Relaxed surfaces of Bi2O3 (Pccn)

Miller indices refer to the conventional cell with roughly a = 5.3 Å, b = 12.7 Å, c = 5.6 Å. A slab's termination, or an adsorbate's site, needn't be the most stable one. Unless it was free, the lattice is the bulk crystal's, which may come from another functional.

A (110) slab (16 Bi and 24 O atoms), relaxed in r2SCAN:
40
Lattice="5.5994 0 0 0 13.6827 0 0 0 22.3638" pbc="T T F"
O 4.781 2.335 7.326
Bi 1.012 3.423 7.281
O 0.818 9.176 7.326
Bi 4.587 10.265 7.281
Bi 3.85 6.289 8.372
Bi 1.749 13.13 8.372
O 1.885 1.936 8.466
O 3.714 8.777 8.466
O 2.773 4.421 8.71
O 0.01 4.548 8.73
O 2.826 11.262 8.71
O 5.589 11.389 8.73
O 3.634 0.111 9.235
Bi 3.842 2.519 9.156
O 1.965 6.952 9.235
Bi 1.757 9.36 9.156
O 4.713 6.441 10.285
O 0.887 13.283 10.285
Bi 1.063 5.497 10.41
Bi 4.537 12.338 10.41
Bi 1.063 1.345 11.954
Bi 4.537 8.186 11.954
O 4.713 0.4 12.079
O 0.887 7.241 12.079
O 3.634 6.73 13.129
O 1.965 13.572 13.129
Bi 3.842 4.322 13.208
Bi 1.757 11.164 13.208
O 0.01 2.294 13.634
O 5.589 9.135 13.634
O 2.773 2.421 13.654
O 2.826 9.262 13.654
O 1.885 4.906 13.898
O 3.714 11.747 13.898
Bi 3.85 0.553 13.992
Bi 1.749 7.394 13.992
O 4.781 4.507 15.038
O 0.818 11.348 15.038
Bi 1.012 3.418 15.083
Bi 4.587 10.259 15.083

A (110) slab with OH added as an adsorbate (16 Bi, 1 H and 25 O atoms, net moment 1 μB), relaxed in r2SCAN with the first 20 atoms held:
42
Lattice="5.5994 0 0 0 13.6827 0 0 0 22.3638" pbc="T T F"
Bi 1.012 3.423 6.031
Bi 4.587 10.265 6.031
O 4.781 2.335 6.076
O 0.818 9.176 6.076
Bi 3.85 6.289 7.122
Bi 1.749 13.13 7.122
O 1.885 1.936 7.216
O 3.714 8.777 7.216
O 2.773 4.421 7.46
O 0.01 4.548 7.48
O 2.826 11.262 7.46
O 5.589 11.389 7.48
Bi 3.842 2.519 7.906
Bi 1.757 9.36 7.906
O 3.634 0.111 7.985
O 1.965 6.952 7.985
O 4.713 6.441 9.035
O 0.887 13.283 9.035
Bi 1.063 5.497 9.16
Bi 4.537 12.338 9.16
Bi 4.588 8.161 10.703
Bi 1.027 1.332 10.764
O 0.921 7.248 10.768
O 4.689 0.374 10.884
O 3.622 6.66 11.755
O 1.917 13.545 11.937
Bi 3.811 4.25 11.951
Bi 1.702 11.128 12.036
O 5.563 2.32 12.427
O 2.814 9.232 12.432
O 2.724 2.393 12.485
O 5.566 8.981 12.505
O 1.856 4.912 12.652
O 3.644 11.696 12.747
Bi 3.803 0.486 12.794
Bi 1.851 7.345 12.764
O 4.722 4.558 13.781
O 0.737 11.274 13.84
Bi 0.956 3.46 13.876
Bi 4.516 10.14 13.922
H 3.5 6.422 14.551
O 2.961 7.225 14.665

A (110) slab with OH added as an adsorbate (16 Bi, 1 H and 25 O atoms, net moment 1 μB), relaxed in r2SCAN with the first 20 atoms held:
42
Lattice="5.5994 0 0 0 13.6827 0 0 0 22.3638" pbc="T T F"
Bi 1.012 3.423 6.031
Bi 4.587 10.265 6.031
O 4.781 2.335 6.076
O 0.818 9.176 6.076
Bi 3.85 6.289 7.122
Bi 1.749 13.13 7.122
O 1.885 1.936 7.216
O 3.714 8.777 7.216
O 2.773 4.421 7.46
O 0.01 4.548 7.48
O 2.826 11.262 7.46
O 5.589 11.389 7.48
Bi 3.842 2.519 7.906
Bi 1.757 9.36 7.906
O 3.634 0.111 7.985
O 1.965 6.952 7.985
O 4.713 6.441 9.035
O 0.887 13.283 9.035
Bi 1.063 5.497 9.16
Bi 4.537 12.338 9.16
Bi 4.533 8.186 10.695
Bi 1.07 1.339 10.751
O 0.865 7.219 10.804
O 4.732 0.396 10.877
O 3.679 6.699 11.861
O 1.993 13.582 11.934
Bi 3.859 4.34 11.969
Bi 1.836 11.166 12.027
O 0.066 9.198 12.287
O 0.03 2.323 12.422
O 2.792 2.45 12.498
O 2.876 9.231 12.486
O 1.901 4.955 12.672
Bi 1.719 7.399 12.73
Bi 3.873 0.546 12.798
O 3.774 11.725 12.771
O 4.821 4.584 13.782
O 0.896 11.311 13.845
Bi 1.046 3.451 13.867
Bi 4.699 10.168 13.889
H 5.43 6.368 14.249
O 0.305 7.206 14.45

A (110) slab (16 Bi and 24 O atoms), relaxed in HSE06+D4 with the first 20 atoms held:
40
Lattice="5.5994 0 0 0 13.6827 0 0 0 22.3638" pbc="T T F"
Bi 1.012 3.423 6.031
Bi 4.587 10.265 6.031
O 4.781 2.335 6.076
O 0.818 9.176 6.076
Bi 3.85 6.289 7.122
Bi 1.749 13.13 7.122
O 1.885 1.936 7.216
O 3.714 8.777 7.216
O 2.773 4.421 7.46
O 0.01 4.548 7.48
O 2.826 11.262 7.46
O 5.589 11.389 7.48
Bi 3.842 2.519 7.906
Bi 1.757 9.36 7.906
O 3.634 0.111 7.985
O 1.965 6.952 7.985
O 4.713 6.441 9.035
O 0.887 13.283 9.035
Bi 1.063 5.497 9.16
Bi 4.537 12.338 9.16
Bi 1.041 1.38 10.59
Bi 4.559 8.222 10.59
O 4.702 0.453 10.735
O 0.898 7.294 10.735
Bi 3.808 4.405 11.812
O 3.633 6.8 11.765
Bi 1.791 11.247 11.812
O 1.966 13.641 11.765
O 0.013 2.344 12.259
O 2.777 2.493 12.255
O 5.587 9.186 12.259
O 2.822 9.335 12.255
O 1.869 4.969 12.492
O 3.73 11.81 12.492
Bi 3.827 0.652 12.618
Bi 1.772 7.494 12.618
O 4.768 4.574 13.617
O 0.832 11.416 13.617
Bi 0.985 3.505 13.674
Bi 4.614 10.346 13.674

A (110) slab with OH added as an adsorbate (16 Bi, 1 H and 25 O atoms, net moment 1 μB), relaxed in HSE06+D4 with the first 20 atoms held:
42
Lattice="5.5994 0 0 0 13.6827 0 0 0 22.3638" pbc="T T F"
Bi 1.012 3.423 6.031
Bi 4.587 10.265 6.031
O 4.781 2.335 6.076
O 0.818 9.176 6.076
Bi 3.85 6.289 7.122
Bi 1.749 13.13 7.122
O 1.885 1.936 7.216
O 3.714 8.777 7.216
O 2.773 4.421 7.46
O 0.01 4.548 7.48
O 2.826 11.262 7.46
O 5.589 11.389 7.48
Bi 3.842 2.519 7.906
Bi 1.757 9.36 7.906
O 3.634 0.111 7.985
O 1.965 6.952 7.985
O 4.713 6.441 9.035
O 0.887 13.283 9.035
Bi 1.063 5.497 9.16
Bi 4.537 12.338 9.16
Bi 1.046 1.391 10.613
Bi 4.549 8.24 10.571
O 0.868 7.276 10.713
O 4.718 0.466 10.764
Bi 3.847 4.441 11.813
O 3.672 6.798 11.754
O 1.988 13.678 11.809
Bi 1.854 11.259 11.869
O 0.061 9.291 12.125
O 0.032 2.401 12.267
O 2.801 2.547 12.334
O 2.863 9.32 12.305
O 1.911 5.037 12.511
Bi 1.744 7.502 12.593
O 3.777 11.811 12.6
Bi 3.848 0.663 12.656
O 4.84 4.679 13.594
Bi 1.044 3.541 13.682
Bi 4.711 10.275 13.704
O 0.903 11.393 13.667
H 5.443 6.432 14.065
O 0.317 7.263 14.291

A (110) slab with OH added as an adsorbate (16 Bi, 1 H and 25 O atoms, net moment 1 μB), relaxed in HSE06+D4 with the first 20 atoms held:
42
Lattice="5.5994 0 0 0 13.6827 0 0 0 22.3638" pbc="T T F"
Bi 1.012 3.423 6.031
Bi 4.587 10.265 6.031
O 4.781 2.335 6.076
O 0.818 9.176 6.076
Bi 3.85 6.289 7.122
Bi 1.749 13.13 7.122
O 1.885 1.936 7.216
O 3.714 8.777 7.216
O 2.773 4.421 7.46
O 0.01 4.548 7.48
O 2.826 11.262 7.46
O 5.589 11.389 7.48
Bi 3.842 2.519 7.906
Bi 1.757 9.36 7.906
O 3.634 0.111 7.985
O 1.965 6.952 7.985
O 4.713 6.441 9.035
O 0.887 13.283 9.035
Bi 1.063 5.497 9.16
Bi 4.537 12.338 9.16
Bi 1.011 1.373 10.64
Bi 4.597 8.206 10.597
O 0.921 7.294 10.685
O 4.681 0.432 10.781
O 3.622 6.741 11.663
Bi 3.776 4.331 11.8
O 1.919 13.622 11.821
Bi 1.742 11.206 11.887
O 5.561 2.388 12.278
O 2.728 2.469 12.324
O 2.81 9.302 12.285
O 5.566 9.043 12.371
O 1.837 4.98 12.482
Bi 1.856 7.439 12.631
O 3.669 11.761 12.58
Bi 3.784 0.594 12.661
O 4.702 4.623 13.608
Bi 0.929 3.55 13.702
O 0.763 11.342 13.671
Bi 4.55 10.236 13.756
H 3.459 6.48 14.413
O 2.892 7.258 14.553
